Relaxed structures from a DFT study of SiMe3(NMe2) adsorbed on a free monolayer of MoS2, with one top S in 16 missing

They can include metastable forms and reference structures, such as a clean host or a free molecule. Learned potentials proposed many of the starting structures, and made any amorphous part.

A slab (C5H15Mo16NS31Si), relaxed in r2SCAN+rVV10 with the first atom held:
69
Lattice="12.6927 0 0 -6.3464 10.9922 0 0 0 24" pbc="T T F"
S 1.587 0.916 5.052
S 11.073 0.922 5.046
S 3.162 9.2 5.049
S 6.329 9.178 5.001
S 4.747 0.936 5.104
S 7.912 0.937 5.101
S -0.016 3.683 5.08
S 3.167 3.678 5.096
S 6.33 3.68 5.106
S 9.492 3.68 5.094
S -1.606 6.433 5.082
S 1.572 6.432 5.082
S 4.767 6.426 5.057
S 7.893 6.427 5.058
S -3.197 9.2 5.056
S -0.019 9.189 5.094
Mo -0.017 1.818 6.604
Mo 3.151 1.84 6.647
Mo 9.51 1.841 6.645
Mo -1.608 4.597 6.637
Mo 1.575 4.596 6.638
Mo 4.75 4.609 6.65
Mo -3.217 7.362 6.613
Mo -0.017 7.352 6.639
Mo 3.185 7.364 6.609
Mo 6.33 7.405 6.574
Mo -4.826 10.066 6.569
Mo -1.616 10.095 6.649
Mo 1.582 10.094 6.645
Mo 4.788 10.073 6.563
Mo 6.33 1.85 6.662
Mo 7.909 4.61 6.65
S 1.522 0.86 8.163
S 4.733 0.929 8.213
S 7.929 0.926 8.206
S 11.133 0.862 8.159
S -0.018 3.658 8.175
S 3.152 3.684 8.202
S 6.33 3.694 8.214
S 9.507 3.684 8.201
S -1.623 6.442 8.178
S 1.591 6.444 8.177
S 4.782 6.508 8.167
S 7.875 6.509 8.169
S -3.278 9.176 8.167
S -0.015 9.175 8.202
S 3.246 9.181 8.161
H 6.028 9.547 9.767
H -0.099 1.662 10.598
H 5.156 8.431 10.817
C 5.844 9.28 10.81
H 1.698 10.37 10.803
H 8.582 1.721 10.869
N 9.944 0.17 11.243
H 10.237 2.251 11.177
H 6.791 8.933 11.235
H 2.898 9.178 11.308
C 9.476 1.527 11.471
C 2.539 10.194 11.484
C -0.027 1.22 11.594
H 1.013 0.919 11.742
Si 5.201 10.731 11.796
H -0.25 2.001 12.325
H 9.206 1.717 12.524
H 2.147 10.245 12.513
C 5.159 10.242 13.607
H 4.556 9.345 13.768
H 6.164 10.033 13.982
H 11.083 0.048 14.224

A slab (C5H15Mo16NS31Si), relaxed in r2SCAN+rVV10 with the first atom held:
69
Lattice="12.6927 0 0 -6.3464 10.9922 0 0 0 24" pbc="T T F"
S 1.587 0.916 5.052
S 4.765 6.42 5.05
S 7.896 6.419 5.044
S -3.195 9.2 5.046
S 6.331 9.175 4.998
S 4.749 0.935 5.103
S 7.915 0.934 5.105
S 11.076 0.914 5.056
S -0.015 3.677 5.08
S 3.168 3.674 5.093
S 6.331 3.673 5.103
S 9.496 3.672 5.092
S -1.602 6.428 5.074
S 1.574 6.428 5.077
S -0.013 9.188 5.092
S 3.166 9.199 5.054
Mo -0.015 1.816 6.611
Mo 3.153 1.837 6.647
Mo 9.511 1.836 6.649
Mo -1.606 4.594 6.634
Mo 1.576 4.593 6.636
Mo 4.752 4.606 6.647
Mo 7.912 4.606 6.643
Mo -0.015 7.35 6.632
Mo -3.218 7.36 6.601
Mo 3.185 7.36 6.607
Mo 6.335 7.394 6.562
Mo -4.822 10.064 6.565
Mo -1.615 10.092 6.644
Mo 1.585 10.093 6.648
Mo 4.796 10.063 6.57
Mo 6.332 1.847 6.664
S 1.527 0.857 8.163
S 4.732 0.922 8.211
S 7.929 0.925 8.213
S 11.139 0.858 8.167
S -0.016 3.659 8.176
S 3.155 3.682 8.2
S 6.333 3.694 8.211
S 9.508 3.684 8.2
S -1.625 6.444 8.167
S 1.59 6.44 8.174
S 4.786 6.507 8.159
S 7.882 6.505 8.156
S -3.278 9.169 8.158
S -0.017 9.171 8.199
S 3.246 9.171 8.165
H 6.641 8.866 9.747
H 6.387 5.784 10.642
H -1.749 8.07 10.806
C 6.798 9.148 10.791
H -5.223 10.01 10.803
H -2.285 5.731 10.892
H 8.761 5.2 11.234
H 5.837 9.482 11.193
N -3.643 7.283 11.274
H -2.947 9.268 11.298
C -3.169 5.929 11.508
C -2.586 8.256 11.49
C 6.328 6.235 11.635
H 5.289 6.538 11.794
Si 7.445 7.721 11.81
H 6.56 5.461 12.37
H -2.187 8.226 12.516
H -2.881 5.75 12.557
C 7.478 8.252 13.609
H -4.605 9.148 13.751
H 6.474 8.48 13.975
H 7.891 7.467 14.248

A slab (C5H15Mo16NS31Si), relaxed in r2SCAN+rVV10 with the first atom held:
69
Lattice="12.6927 0 0 -6.3464 10.9922 0 0 0 24" pbc="T T F"
S 1.587 0.916 5.052
S 11.073 0.915 5.05
S 6.33 9.177 5.004
S 4.747 0.934 5.109
S 7.91 0.934 5.106
S -0.016 3.683 5.077
S 3.168 3.675 5.095
S 6.33 3.676 5.107
S 9.494 3.677 5.093
S -1.605 6.433 5.083
S 1.573 6.434 5.082
S 4.767 6.424 5.057
S 7.894 6.424 5.057
S -3.195 9.2 5.058
S -0.016 9.19 5.1
S 3.163 9.2 5.058
Mo -0.018 1.819 6.605
Mo 3.15 1.838 6.649
Mo 9.509 1.838 6.644
Mo -1.607 4.596 6.636
Mo 1.576 4.596 6.635
Mo 7.911 4.606 6.649
Mo -3.217 7.361 6.614
Mo -0.016 7.352 6.641
Mo 3.186 7.362 6.614
Mo 6.331 7.4 6.573
Mo -4.825 10.067 6.571
Mo 4.792 10.068 6.572
Mo 6.329 1.849 6.667
Mo 4.75 4.607 6.65
Mo -1.616 10.094 6.653
Mo 1.583 10.095 6.653
S 1.515 0.863 8.162
S 4.73 0.928 8.217
S 7.931 0.928 8.214
S 11.138 0.864 8.161
S -0.015 3.66 8.172
S 3.151 3.683 8.202
S 6.331 3.694 8.215
S 9.509 3.68 8.201
S -1.623 6.44 8.179
S 1.591 6.44 8.178
S 4.785 6.504 8.168
S 7.878 6.502 8.167
S -3.279 9.175 8.169
S -0.016 9.173 8.206
S 3.247 9.175 8.17
H 6.595 9.046 9.755
H 9.908 0.819 10.731
H 2.277 0.318 10.825
H -1.067 2.508 10.797
C 6.406 8.777 10.797
H 5.391 8.374 10.853
H 7.092 7.969 11.065
H 3.906 10.184 11.324
N 11.887 0.512 11.374
H 0.553 2.113 11.382
C 10.466 0.25 11.487
C -0.509 1.92 11.538
C -4.304 10.899 11.808
Si 6.636 10.261 11.909
H -3.606 10.079 11.996
H 10.061 0.532 12.472
H -0.788 2.304 12.533
H 2.239 0.68 12.554
C 6.277 9.75 13.677
H 5.265 9.35 13.781
H 6.97 8.975 14.014
H 6.371 10.597 14.361

A slab (C5H15Mo16NS31Si), relaxed in r2SCAN+rVV10 with the first atom held:
69
Lattice="12.6927 0 0 -6.3464 10.9922 0 0 0 24" pbc="T T F"
S 1.587 0.916 5.052
S 7.892 6.42 5.047
S -3.197 9.196 5.049
S 6.328 9.175 5
S 4.745 0.932 5.104
S 7.911 0.932 5.103
S 11.073 0.913 5.053
S -0.016 3.676 5.08
S 3.166 3.673 5.096
S 6.326 3.672 5.102
S 9.494 3.672 5.091
S -1.604 6.425 5.076
S 1.573 6.427 5.08
S 4.765 6.42 5.054
S -0.017 9.185 5.092
S 3.163 9.197 5.054
Mo -0.017 1.814 6.61
Mo 3.151 1.835 6.649
Mo 9.507 1.835 6.646
Mo -1.608 4.591 6.635
Mo 1.575 4.592 6.638
Mo 4.75 4.605 6.649
Mo 7.909 4.604 6.641
Mo -0.017 7.347 6.634
Mo -3.219 7.356 6.603
Mo 3.184 7.359 6.61
Mo 6.331 7.398 6.568
Mo -4.825 10.063 6.565
Mo -1.617 10.09 6.646
Mo 1.581 10.091 6.647
Mo 4.792 10.063 6.569
Mo 6.329 1.845 6.663
S 1.524 0.855 8.165
S 4.731 0.921 8.213
S 7.927 0.924 8.211
S 11.134 0.859 8.164
S -0.018 3.655 8.176
S 3.153 3.68 8.202
S 6.331 3.691 8.21
S 9.504 3.683 8.199
S -1.624 6.439 8.172
S 1.589 6.439 8.176
S 4.785 6.506 8.166
S 7.877 6.502 8.158
S -3.28 9.164 8.158
S -0.019 9.169 8.2
S 3.242 9.172 8.164
H 6.492 9.465 9.769
H 6.879 5.373 10.616
H 9.267 5.789 10.717
H 5.189 8.841 10.779
C 6.113 9.426 10.793
H -3.249 9.741 10.983
H 5.848 10.444 11.091
H 5.761 6.533 11.342
C 6.753 6.086 11.444
N 7.785 7.1 11.407
H -2.817 7.291 11.419
C -3.586 6.524 11.518
Si 7.39 8.702 11.95
C -3.754 9.745 11.951
H -4.018 10.781 12.18
H 6.769 5.501 12.377
H -3.429 5.996 12.472
H -3.039 9.416 12.709
H 5.761 8.065 13.723
C 6.668 8.674 13.679
H 6.402 9.68 14.016
H 7.379 8.26 14.399
